Relaxed structures from a DFT study of the reaction Si-N + HBr → Si-Br + H-N of one molecule with one Si-N bond in hydrogenated amorphous silicon carbonitride (SiCN:H) with 39% H (modelled as Si36N22C28H54)

They can include metastable forms, forms that only their symmetry keeps from distorting, and reference structures, such as a clean host or a free molecule. Many lattices were held, and may come from another functional. Learned potentials proposed many of the starting structures, and made any amorphous part.

A cell of the film after the reaction (1 Br, 28 C, 55 H, 22 N and 36 Si atoms), relaxed in r2SCAN+rVV10:
142
Lattice="11.5693 0.2679 -0.4327 0.2692 11.4984 0.0281 -0.4302 0.0328 11.6362" pbc="T T T"
C 7.832 11.136 0.071
H 8.243 3.442 0.23
Si 8.794 1.028 0.282
C 5.312 6.922 0.291
N 4.918 2.991 0.354
H 0.388 3.423 0.528
H 0.445 5.299 0.712
H 3.463 9.836 0.698
C 0.167 2.385 0.755
C 7.992 2.641 0.944
Si 3.389 3.685 0.946
H 11.369 8.492 0.861
H 10.998 2.702 1.119
Si 3.639 6.795 1.098
H 6.1 6.909 1.052
H 4.753 10.824 1.097
C 5.016 0.265 1.237
Si 1.748 1.482 1.169
Si 0.33 10.681 1.197
C 0.69 8.866 1.27
C 10.15 0.328 1.518
Si 6.247 3.113 1.503
Si 6.962 11.059 1.775
H 10.688 1.22 1.865
H 8.552 2.907 1.859
H 6.388 4.551 1.858
N 1.76 11.413 1.862
C 3.362 5.194 1.975
C 2.88 2.401 2.245
H 4.058 8.922 2.298
H 11.57 6.903 2.546
C 3.464 8.025 2.512
Si 4.302 1.266 2.601
H 4.286 5.035 2.558
Si 1.662 8.463 2.817
N 6.294 9.803 2.808
N 7.779 0.407 2.908
N 5.707 2.251 2.935
H 6.895 9.024 3.081
Si 9.665 11.295 3.189
H 9.619 9.807 3.273
Si 2.141 5.481 3.455
C 0.941 6.896 3.473
Si 2.128 11.338 3.537
H 5.652 6.705 3.58
Si 6.875 1.471 3.944
Si 2.075 2.656 3.889
N 1.142 4.113 3.907
Si 4.353 7.301 4.023
N 1.546 9.782 3.957
C 3.93 11.591 3.951
N 1.029 1.27 4.122
H 7.315 3.644 4.24
Si 5.374 10.383 4.221
H 0.718 6.992 4.545
N 7.732 2.789 4.606
N 10.237 0.256 4.737
H 10.763 5.726 4.678
N 3.385 5.903 4.653
Si 11.364 1.59 4.878
N 10.498 3.1 4.905
H 5.468 4.356 4.911
H 1.796 9.515 4.905
C 5.937 0.404 5.117
C 4.898 8.77 5.13
Si -0.017 4.226 5.239
H 9.169 8.744 5.324
C 3.226 2.773 5.418
Si 4.201 1.094 5.456
Si 4.104 4.503 5.478
H 8.565 5.613 5.495
H 8.075 10.099 5.638
H 5.751 8.422 5.736
Si 8.949 3.155 5.758
H 0.581 8.642 5.933
H 4.113 9.022 5.851
H 6.555 0.274 6.012
C 8.95 9.563 6.019
Si 10.462 10.653 6.195
C 8.644 4.905 6.328
H 2.689 10.228 6.385
N 0.943 4.228 6.689
N 0.735 1.456 6.776
H 1.506 5.075 6.805
Si 1.911 2.793 6.864
H 7.697 4.938 6.882
C 0.342 9.182 6.855
N 4.029 0.435 7.024
H 9.438 5.258 6.998
H 8.682 9.12 6.984
N 4.164 4.906 7.147
H 11.458 8.695 7.076
H 4.869 11.093 7.142
N 8.521 2.147 7.165
H 7.577 2.523 7.333
H 4.205 5.897 7.365
Si 1.951 9.83 7.599
H 7.129 11.094 7.909
C 10.586 11.504 7.896
Si 0.294 0.839 8.314
Br 3.24 8.068 8.268
Si 8.777 0.957 8.402
H 5.536 3.019 8.363
Si 3.316 0.844 8.509
C 2.798 2.656 8.499
Si 4.277 3.82 8.479
N 7.693 11.4 8.697
H 0.492 5.915 8.791
C 2.045 11.258 8.784
H 11.099 4.862 8.999
H 9.149 8.634 9.147
H 5.567 1.044 9.368
H 10.646 6.522 9.402
H 0.193 7.904 9.371
Si 10.827 10.328 9.43
N 0.165 2.132 9.519
H 4.368 4.652 9.694
C -0.069 5.586 9.674
C 4.639 0.675 9.806
H 6.519 9.373 9.803
N 0.417 8.747 9.885
C 9.271 9.394 9.937
H 5.062 11.099 10.023
Si 1.753 2.671 10.06
H 8.551 2.686 10.081
Si 7.668 10.287 10.068
C 8.983 1.676 10.16
Si 10.783 1.78 10.428
Si 1.879 11.181 10.628
H 3.495 9.329 10.69
H 9.533 8.839 10.847
N 1.95 4.036 11.147
C 0.029 11.223 11.065
H 6.314 0.256 11.236
C 2.269 1.304 11.222
Si 0.976 5.476 11.209
H 5.049 6.115 11.244
C 2.681 9.678 11.327
Si 4.105 1.364 11.442
H 4.983 7.881 11.353
Si 1.287 8.481 11.375
N 1.91 6.886 11.538

A cell of the film with the gas or its products, at a minimum along the reaction's path (1 Br, 28 C, 55 H, 22 N and 36 Si atoms), relaxed in r2SCAN+rVV10:
142
Lattice="11.5693 0.2679 -0.4327 0.2692 11.4984 0.0281 -0.4302 0.0328 11.6362" pbc="T T T"
C 7.803 11.114 0.099
Si 8.748 1.03 0.302
H 8.212 3.441 0.278
C 5.282 6.894 0.29
N 4.892 3.035 0.38
H 0.386 5.411 0.538
H 0.327 3.509 0.557
H 11.348 8.505 0.708
H 3.493 9.788 0.692
C 0.116 2.464 0.769
Si 3.342 3.72 0.935
C 7.947 2.635 0.982
H 10.949 2.754 1.138
Si 3.587 6.83 1.071
H 6.064 6.818 1.054
C 0.661 8.888 1.116
H 4.713 10.867 1.063
C 4.982 0.301 1.226
Si 1.696 1.553 1.179
Si 0.28 10.717 1.183
C 10.1 0.336 1.542
Si 6.209 3.122 1.544
Si 6.909 11.066 1.8
N 1.716 11.463 1.833
H 10.639 1.232 1.879
H 8.509 2.88 1.902
H 6.366 4.556 1.92
C 3.287 5.237 1.954
C 2.835 2.447 2.261
H 3.994 8.956 2.295
H 11.495 6.899 2.403
H 4.205 5.09 2.55
C 3.397 8.055 2.482
Si 4.242 1.287 2.595
Si 1.582 8.473 2.698
N 6.205 9.814 2.834
N 7.718 0.396 2.952
N 5.651 2.252 2.966
H 6.809 9.038 3.111
Si 9.615 11.297 3.215
H 9.567 9.808 3.285
Si 2.044 5.502 3.422
C 0.84 6.916 3.367
Si 2.047 11.354 3.512
H 5.559 6.772 3.649
N 1.391 9.798 3.812
C 3.58 0.108 3.9
Si 2.017 2.678 3.899
N 1.069 4.128 3.898
Si 6.804 1.458 3.984
Si 4.227 7.338 4.031
N 0.969 1.282 4.129
Si 5.271 10.399 4.234
H 7.242 3.629 4.272
H 0.56 7.047 4.423
N 7.658 2.777 4.646
N 3.267 5.933 4.641
H 10.697 5.738 4.671
H 1.112 9.512 4.737
N 10.467 11.746 4.784
Si 11.304 1.6 4.892
N 10.429 3.103 4.903
H 5.377 4.431 4.963
C 5.841 0.396 5.155
Si -0.09 4.232 5.234
C 4.678 8.817 5.162
H 9.476 8.657 5.255
C 3.158 2.791 5.434
Si 4.094 1.082 5.459
Si 3.995 4.55 5.494
H 8.499 5.601 5.47
Si 8.888 3.154 5.779
H 3.802 9.113 5.758
H 5.446 8.478 5.875
H 8.275 9.778 5.918
H 6.444 0.238 6.056
C 9.267 9.339 6.086
H 1.463 10.161 6.225
Si 10.589 10.65 6.225
C 8.58 4.912 6.318
H 0.728 8.537 6.314
N 0.869 4.225 6.678
N 0.668 1.464 6.792
H 1.421 5.074 6.811
C 0.726 9.543 6.759
Si 1.837 2.794 6.867
H 7.633 4.954 6.87
N 3.748 0.307 6.95
H 9.37 5.288 6.98
H 9.224 8.743 7.004
H 4.452 10.883 7.014
N 8.477 2.157 7.197
N 4.004 4.958 7.172
H 7.543 2.55 7.386
H 4.144 5.931 7.43
C 10.562 11.525 7.91
H 5.443 2.937 8.013
H 7.114 11.034 7.954
Si 0.262 0.861 8.348
H 2.823 8.669 8.306
Si 8.744 0.952 8.418
Si 4.248 3.757 8.392
Si 1.602 9.527 8.406
Si 3.229 0.801 8.498
C 2.748 2.637 8.48
H 11.22 5.045 8.718
H 0.755 6.088 8.694
N 7.688 11.358 8.728
C 1.985 11.287 8.892
H 10.853 6.739 9.151
H 9.209 8.636 9.183
H 5.51 1.131 9.323
Si 10.84 10.378 9.436
N 0.118 2.189 9.526
C 0.082 5.729 9.479
H 4.543 4.449 9.662
N 0.553 8.91 9.674
C 4.603 0.721 9.773
H 6.593 9.297 9.849
Br 7.904 5.732 9.934
C 9.34 9.391 9.974
H 5.097 11.16 10
Si 1.715 2.713 10.05
H 8.447 2.677 10.09
Si 7.71 10.255 10.108
C 8.928 1.69 10.177
Si 10.728 1.855 10.44
H 3.512 9.481 10.638
Si 1.842 11.286 10.721
H 6.884 6.173 10.835
H 9.6 8.825 10.874
N 1.933 4.092 11.114
Si 0.98 5.549 11.086
C -0.019 11.311 11.087
H 6.278 0.202 11.234
H 4.927 6.073 11.239
Si 1.299 8.541 11.235
C 2.245 1.398 11.256
C 2.692 9.746 11.315
Si 4.082 1.417 11.433
N 1.931 6.949 11.443
H 5.001 7.85 11.358

A cell of the film with the gas or its products, at a minimum along the reaction's path (1 Br, 28 C, 55 H, 22 N and 36 Si atoms), relaxed in r2SCAN+rVV10:
142
Lattice="11.5693 0.2679 -0.4327 0.2692 11.4984 0.0281 -0.4302 0.0328 11.6362" pbc="T T T"
H 5.774 6.159 -0.163
H 5.73 7.896 0.105
C 7.858 11.118 0.12
Si 8.8 1.023 0.317
H 8.266 3.443 0.311
N 4.95 3.001 0.393
H 0.397 3.499 0.56
H 0.672 5.643 0.582
C 5.524 6.929 0.572
H 11.421 8.458 0.67
H 3.553 9.787 0.676
C 0.172 2.454 0.769
Si 3.41 3.687 0.941
C 8.009 2.63 1.009
H 11.009 2.743 1.142
C 0.75 8.818 1.096
H 4.766 10.835 1.066
C 5.024 0.274 1.228
Si 1.749 1.529 1.173
Si 3.783 6.821 1.17
Si 0.34 10.682 1.177
H 6.17 6.816 1.45
C 10.157 0.299 1.544
Si 6.261 3.094 1.567
Si 6.953 11.048 1.81
N 1.77 11.436 1.825
H 10.72 1.181 1.883
H 8.565 2.875 1.933
H 6.396 4.522 1.959
C 3.323 5.22 1.951
C 2.88 2.426 2.26
H 4.032 8.948 2.343
H 11.52 6.882 2.43
C 3.44 8.041 2.52
Si 4.285 1.255 2.598
H 4.226 5.048 2.57
Si 1.627 8.438 2.715
N 6.246 9.794 2.846
N 7.762 0.378 2.961
N 5.692 2.215 2.976
H 6.85 9.016 3.118
Si 9.653 11.278 3.22
H 9.612 9.788 3.293
Si 2.079 5.477 3.439
C 0.873 6.892 3.382
Si 2.082 11.331 3.511
H 5.586 6.749 3.717
N 1.407 9.777 3.798
Si 2.051 2.648 3.897
N 1.103 4.102 3.895
C 3.884 11.575 3.923
Si 6.844 1.432 4.002
N 0.993 1.256 4.117
Si 4.257 7.316 4.099
Si 5.307 10.368 4.247
H 7.232 3.609 4.318
H 0.608 7.025 4.441
N 7.69 2.762 4.655
H 10.748 5.726 4.684
N 3.291 5.899 4.656
H 1.04 9.517 4.702
N 10.485 11.744 4.781
Si 11.331 1.587 4.887
N 10.461 3.094 4.908
H 5.391 4.387 4.883
C 5.874 0.369 5.165
Si -0.048 4.213 5.244
C 4.686 8.813 5.19
H 9.413 8.665 5.304
C 3.188 2.748 5.42
Si 4.122 1.042 5.46
Si 4.041 4.503 5.492
H 8.527 5.594 5.495
H 3.789 9.125 5.746
Si 8.918 3.146 5.788
H 8.233 9.863 5.859
H 5.401 8.478 5.957
H 6.459 0.207 6.077
C 9.197 9.393 6.093
H 1.417 10.135 6.196
Si 10.566 10.654 6.228
C 8.615 4.9 6.338
H 0.684 8.518 6.31
N 0.925 4.204 6.678
C 0.679 9.53 6.742
N 0.696 1.446 6.783
H 1.504 5.041 6.788
N 3.761 0.245 6.935
Si 1.884 2.762 6.858
H 7.675 4.948 6.902
H 9.411 5.27 6.994
H 9.078 8.843 7.032
H 4.438 10.807 6.997
N 8.504 2.136 7.196
N 4.089 4.862 7.158
H 7.549 2.493 7.351
H 4.317 5.815 7.493
H 5.459 2.738 7.851
C 10.587 11.523 7.919
H 7.159 11.005 7.982
H 2.797 8.66 8.206
Si 0.293 0.85 8.339
Si 4.35 3.633 8.326
Si 8.771 0.948 8.432
Si 1.61 9.516 8.359
Si 3.264 0.747 8.484
C 2.798 2.582 8.463
H 0.849 6.115 8.673
N 7.725 11.354 8.752
Br 4.894 7.444 8.901
C 2 11.267 8.876
H -0.21 4.771 9.128
H 10.953 6.718 9.158
H 9.236 8.624 9.203
H 5.542 1.078 9.308
Si 10.87 10.368 9.433
N 0.168 2.177 9.528
C 0.197 5.731 9.464
H 4.759 4.225 9.614
N 0.59 8.893 9.67
C 4.637 0.673 9.768
H 6.634 9.297 9.903
Si 1.782 2.678 10.027
C 9.381 9.383 9.988
H 5.136 11.113 9.996
H 8.503 2.68 10.108
Si 7.744 10.245 10.131
C 8.976 1.689 10.191
Si 10.777 1.843 10.441
H 2.921 7.008 10.48
H 3.581 9.471 10.611
Si 1.891 11.281 10.7
H 9.641 8.824 10.893
Si 1.134 5.528 11.036
N 2.02 4.066 11.098
C 0.03 11.29 11.088
H 6.331 0.197 11.246
Si 1.37 8.592 11.202
C 2.296 1.382 11.251
N 2.227 6.964 11.274
C 2.766 9.755 11.292
Si 4.136 1.385 11.428

A cell of the film with the gas or its products, at a minimum along the reaction's path (1 Br, 28 C, 55 H, 22 N and 36 Si atoms), relaxed in r2SCAN+rVV10:
142
Lattice="11.5693 0.2679 -0.4327 0.2692 11.4984 0.0281 -0.4302 0.0328 11.6362" pbc="T T T"
C 7.813 11.121 0.033
Si 8.793 1.005 0.22
H 8.27 3.424 0.2
N 4.929 2.964 0.274
H 3.509 9.607 0.512
H 0.313 3.488 0.566
C 0.136 2.429 0.715
H 11.458 8.457 0.702
Si 3.426 3.73 0.846
H 0.55 5.394 0.818
C 8.006 2.61 0.895
H 6.987 6.242 1.048
C 0.765 8.837 1.001
H 4.696 10.815 1.041
Si 1.735 1.541 1.1
H 10.973 2.667 1.086
Si 0.341 10.674 1.094
C 4.98 0.251 1.163
Si 6.254 3.066 1.426
C 10.143 0.279 1.454
Si 4.575 6.725 1.464
H 6.688 7.866 1.647
H 10.698 1.167 1.79
H 8.545 2.861 1.827
H 6.399 4.473 1.808
C 6.442 6.81 1.799
Si 6.928 11.079 1.756
N 1.76 11.449 1.756
C 3.585 5.197 1.958
C 2.874 2.459 2.17
H 4.252 8.973 2.373
Si 4.278 1.293 2.514
C 3.688 8.036 2.465
Si 1.808 8.433 2.526
H 4.322 4.724 2.643
H 0.104 6.649 2.695
H 6.783 6.51 2.789
N 7.758 0.426 2.877
N 5.696 2.236 2.868
N 6.272 9.869 2.885
Si 9.643 11.306 3.139
C 1.017 6.924 3.228
Si 2.192 5.515 3.348
H 6.97 9.215 3.251
H 9.576 9.821 3.251
Si 2.118 11.35 3.43
N 1.595 9.733 3.687
C 3.631 0.165 3.844
Si 2.068 2.685 3.818
N 1.16 4.159 3.808
Si 6.851 1.493 3.916
N 1.018 1.282 4.047
H 7.378 3.669 4.076
H 5.637 6.871 4.234
Si 4.262 7.417 4.226
Si 5.304 10.48 4.244
H 0.737 7.094 4.277
N 7.716 2.826 4.54
H 10.791 5.799 4.557
H 1.494 9.37 4.624
N 10.214 0.3 4.659
N 3.291 5.969 4.667
Si 11.339 1.638 4.797
N 10.487 3.16 4.799
H 5.402 4.438 4.892
C 5.886 0.482 5.13
Si -0.014 4.283 5.138
H 9.405 8.704 5.213
C 4.574 8.993 5.251
Si 4.127 1.144 5.404
C 3.185 2.828 5.375
H 8.586 5.663 5.392
Si 4.041 4.569 5.475
Si 8.938 3.206 5.682
H 3.658 9.394 5.703
H 8.232 9.896 5.803
H 6.473 0.351 6.045
C 9.204 9.429 6.007
H 0.671 8.604 6.136
H 5.239 8.701 6.079
H 1.378 10.249 6.062
Si 10.566 10.702 6.126
C 8.641 4.963 6.232
N 0.911 4.276 6.613
C 0.691 9.594 6.614
N 0.68 1.506 6.712
Si 1.858 2.824 6.806
H 7.681 5.008 6.763
H 1.47 5.121 6.753
N 3.754 0.327 6.863
H 9.419 5.317 6.918
H 4.453 10.902 6.917
H 9.123 8.88 6.951
N 8.494 2.205 7.095
N 4.104 4.933 7.159
H 7.552 2.591 7.255
H 4.234 5.89 7.469
H 5.414 2.767 7.733
C 10.557 11.575 7.812
H 7.093 11.106 7.881
H 2.763 8.652 8.164
Si 0.275 0.88 8.26
Si 8.752 1 8.322
Si 4.336 3.647 8.293
Si 1.565 9.542 8.257
Si 3.23 0.786 8.415
C 2.771 2.628 8.417
N 7.693 11.41 8.643
H -0.14 5.009 8.834
C 1.982 11.28 8.784
H 9.217 8.635 9.147
H 5.514 1.085 9.245
H 10.529 6.48 9.345
Si 10.816 10.413 9.321
C 11.022 5.5 9.396
N 0.153 2.18 9.462
N 0.485 8.944 9.497
H 4.808 4.189 9.578
H 10.268 4.739 9.616
C 4.604 0.67 9.687
H 6.578 9.349 9.732
C 9.328 9.43 9.9
H 5.093 11.105 9.895
Si 1.749 2.689 9.992
H 8.48 2.685 10.039
Si 7.697 10.29 10.015
C 8.96 1.696 10.096
Si 10.761 1.841 10.368
H 2.489 6.694 10.408
H 3.491 9.422 10.442
Si 1.853 11.24 10.617
Br 4.682 6.883 10.818
H 9.602 8.922 10.833
N 1.648 6.836 10.973
Si 1.245 8.487 11.03
C -0.002 11.292 11.004
N 1.933 4.064 11.079
Si 0.781 5.379 11.118
C 2.679 9.651 11.139
H 6.289 0.228 11.19
C 2.263 1.348 11.174
Si 4.091 1.351 11.351

A cell of the film after the reaction (1 Br, 28 C, 55 H, 22 N and 36 Si atoms), relaxed in r2SCAN+rVV10:
142
Lattice="11.5693 0.2679 -0.4327 0.2692 11.4984 0.0281 -0.4302 0.0328 11.6362" pbc="T T T"
C 7.815 11.122 0.034
Si 8.794 1.005 0.223
H 8.271 3.424 0.209
N 4.932 2.965 0.278
H 3.508 9.607 0.516
H 0.318 3.488 0.565
C 0.138 2.43 0.717
H 11.453 8.46 0.703
Si 3.427 3.73 0.847
H 0.547 5.384 0.818
C 8.007 2.609 0.902
H 6.981 6.244 1.03
C 0.76 8.838 1.003
H 4.698 10.815 1.04
Si 1.736 1.542 1.103
H 10.975 2.672 1.088
Si 0.34 10.676 1.096
C 4.982 0.251 1.164
Si 6.255 3.064 1.433
C 10.144 0.281 1.457
Si 4.569 6.728 1.459
H 6.684 7.869 1.63
H 10.698 1.17 1.792
H 8.545 2.857 1.835
H 6.401 4.471 1.82
C 6.439 6.813 1.783
Si 6.928 11.076 1.758
N 1.76 11.449 1.758
C 3.583 5.198 1.957
C 2.876 2.459 2.172
H 4.245 8.976 2.375
Si 4.278 1.291 2.515
C 3.684 8.038 2.463
Si 1.803 8.433 2.527
H 4.322 4.729 2.642
H 0.105 6.644 2.692
H 6.783 6.51 2.771
N 7.759 0.421 2.88
N 5.697 2.232 2.873
N 6.27 9.866 2.884
Si 9.645 11.305 3.141
C 1.015 6.922 3.227
H 6.963 9.203 3.244
Si 2.192 5.513 3.349
H 9.583 9.819 3.252
Si 2.117 11.348 3.431
N 1.59 9.732 3.688
C 3.631 0.161 3.845
Si 2.069 2.684 3.82
N 1.161 4.158 3.811
Si 6.852 1.486 3.919
N 1.018 1.281 4.049
H 7.356 3.661 4.1
H 5.638 6.873 4.218
Si 4.262 7.414 4.221
Si 5.304 10.474 4.244
H 0.732 7.09 4.275
N 7.718 2.816 4.542
H 10.793 5.799 4.562
H 1.488 9.371 4.626
N 10.213 0.3 4.662
N 3.294 5.966 4.666
Si 11.34 1.638 4.799
N 10.488 3.16 4.801
H 5.404 4.435 4.888
C 5.885 0.474 5.132
Si -0.012 4.282 5.141
H 9.415 8.7 5.217
H 8.548 5.646 5.344
C 4.577 8.987 5.251
Si 4.127 1.14 5.406
C 3.187 2.825 5.376
Si 4.044 4.567 5.475
Si 8.94 3.208 5.681
H 3.664 9.385 5.71
H 8.236 9.892 5.796
H 6.471 0.343 6.047
C 9.207 9.428 6.007
H 0.671 8.606 6.138
H 5.248 8.691 6.073
H 1.379 10.251 6.067
Si 10.567 10.703 6.128
C 8.626 4.971 6.204
N 0.914 4.275 6.615
C 0.692 9.595 6.617
N 0.681 1.505 6.714
H 7.672 5.015 6.743
Si 1.86 2.823 6.807
H 1.474 5.12 6.753
N 3.752 0.323 6.865
H 9.405 5.358 6.87
H 4.444 10.895 6.916
H 9.12 8.882 6.953
N 8.507 2.225 7.11
N 4.111 4.929 7.159
H 7.578 2.634 7.291
H 4.248 5.886 7.469
H 5.415 2.759 7.726
C 10.557 11.577 7.813
H 7.092 11.116 7.883
H 2.763 8.65 8.168
Si 0.275 0.881 8.262
Si 8.754 1.006 8.326
Si 4.341 3.641 8.291
Si 1.565 9.541 8.261
Si 3.23 0.784 8.417
C 2.772 2.627 8.418
N 7.694 11.416 8.645
H -0.142 5.002 8.834
C 1.982 11.28 8.787
H 9.213 8.642 9.138
H 5.514 1.084 9.245
H 10.542 6.489 9.337
Si 10.816 10.414 9.322
C 11.023 5.503 9.394
N 0.154 2.181 9.464
N 0.484 8.944 9.5
H 4.817 4.181 9.575
H 10.259 4.752 9.619
C 4.605 0.67 9.688
H 6.576 9.356 9.729
C 9.326 9.431 9.897
H 5.096 11.105 9.897
Si 1.75 2.689 9.993
H 8.483 2.688 10.044
Si 7.697 10.294 10.014
C 8.961 1.698 10.1
Si 10.763 1.843 10.371
H 2.49 6.694 10.418
H 3.489 9.421 10.446
Si 1.853 11.24 10.62
Br 4.677 6.892 10.81
H 9.597 8.915 10.826
N 1.647 6.836 10.981
Si 1.243 8.487 11.034
C -0.002 11.293 11.006
N 1.935 4.065 11.079
Si 0.781 5.378 11.119
C 2.678 9.651 11.143
H 6.291 0.23 11.192
C 2.264 1.348 11.176
Si 4.093 1.351 11.352

A cell of the film with the gas or its products, at a minimum along the reaction's path (1 Br, 28 C, 55 H, 22 N and 36 Si atoms), relaxed in r2SCAN+rVV10:
142
Lattice="11.5693 0.2679 -0.4327 0.2692 11.4984 0.0281 -0.4302 0.0328 11.6362" pbc="T T T"
H 5.526 7.822 -0.17
C 7.875 11.04 0.113
Si 8.816 0.957 0.315
H 8.268 3.373 0.279
C 5.373 6.86 0.329
N 4.958 2.944 0.389
H 0.4 3.425 0.568
H 0.485 5.319 0.603
H 11.416 8.424 0.733
H 3.559 9.702 0.703
C 0.185 2.38 0.78
Si 3.415 3.638 0.946
C 8.013 2.568 0.988
H 11.018 2.674 1.149
Si 3.672 6.751 1.077
H 6.129 6.763 1.116
C 0.731 8.806 1.13
H 4.784 10.778 1.082
C 5.051 0.214 1.24
Si 1.766 1.47 1.192
Si 0.348 10.635 1.197
C 10.169 0.261 1.554
Si 6.271 3.044 1.555
Si 6.981 10.986 1.816
N 1.784 11.381 1.847
H 10.712 1.154 1.892
H 8.581 2.825 1.901
H 6.406 4.475 1.931
C 3.366 5.156 1.963
C 2.905 2.366 2.273
H 4.076 8.871 2.305
Br 8.688 6.596 2.441
H 11.605 6.817 2.358
C 3.474 7.974 2.493
Si 4.313 1.204 2.607
H 4.286 5.009 2.557
Si 1.663 8.395 2.707
N 6.285 9.735 2.854
N 7.789 0.327 2.962
N 5.718 2.171 2.977
H 6.883 8.949 3.117
Si 9.684 11.22 3.227
H 9.637 9.735 3.302
Si 2.127 5.422 3.432
H 9.694 6.268 3.413
C 0.923 6.832 3.366
Si 2.119 11.272 3.526
H 5.633 6.69 3.667
N 1.464 9.715 3.825
Si 2.089 2.596 3.911
N 1.142 4.051 3.913
C 3.922 11.526 3.942
Si 6.874 1.386 3.996
Si 4.304 7.258 4.043
N 1.04 1.202 4.143
H 7.356 3.564 4.237
Si 5.347 10.319 4.249
H 0.608 6.961 4.411
N 7.728 2.711 4.656
H 10.774 5.657 4.692
N 3.342 5.852 4.656
H 1.195 9.424 4.752
N 10.537 11.669 4.797
Si 11.375 1.52 4.905
N 10.5 3.029 4.918
H 5.453 4.348 4.985
C 5.914 0.323 5.17
H 9.529 8.595 5.244
C 4.751 8.739 5.176
Si -0.005 4.142 5.251
C 3.228 2.712 5.448
Si 4.164 1.002 5.472
Si 4.069 4.471 5.508
H 8.539 5.53 5.548
Si 8.955 3.072 5.794
H 3.872 9.034 5.769
H 5.516 8.398 5.891
H 8.339 9.7 5.945
C 9.334 9.261 6.091
H 6.784 11.661 6.101
H 1.53 10.077 6.239
Si 10.657 10.57 6.235
H 0.794 8.454 6.324
C 8.661 4.821 6.375
N 0.943 4.151 6.698
N 0.735 1.386 6.807
H 1.512 4.992 6.814
C 0.793 9.459 6.771
Si 1.908 2.711 6.882
N 3.81 0.223 6.959
H 7.732 4.842 6.958
H 9.468 5.187 7.02
H 9.307 8.65 7
H 4.499 10.791 7.016
N 8.528 2.039 7.179
N 4.069 4.875 7.188
H 7.562 2.371 7.314
H 4.184 5.849 7.452
C 10.632 11.44 7.924
H 5.5 2.837 7.982
H 7.187 10.944 7.967
H 2.887 8.581 8.316
Si 0.333 0.775 8.361
Si 8.812 0.865 8.426
Si 4.32 3.664 8.396
Si 1.667 9.44 8.419
Si 3.297 0.713 8.51
C 2.818 2.55 8.495
H 0.712 5.997 8.73
N 7.756 11.274 8.742
H 11.227 4.937 8.814
C 2.052 11.2 8.903
H 9.274 8.555 9.192
H 5.577 1.047 9.335
H 10.847 6.624 9.255
Si 10.907 10.291 9.45
N 0.19 2.103 9.539
C 0.086 5.631 9.549
H 4.651 4.336 9.668
N 0.619 8.822 9.687
C 4.67 0.634 9.784
H 6.659 9.221 9.867
C 9.405 9.304 9.988
H 5.168 11.073 10.009
Si 1.786 2.629 10.064
H 8.52 2.602 10.092
Si 7.777 10.175 10.125
C 8.997 1.614 10.184
Si 10.798 1.771 10.452
H 3.578 9.395 10.65
Si 1.908 11.2 10.734
H 9.663 8.741 10.891
N 2.003 4.008 11.127
Si 1.048 5.464 11.122
C 0.046 11.226 11.1
H 5.102 6.093 11.233
Si 1.367 8.454 11.248
C 2.312 1.311 11.268
C 2.757 9.662 11.326
H 6.617 11.624 11.276
Si 4.149 1.328 11.446
N 2.004 6.865 11.454
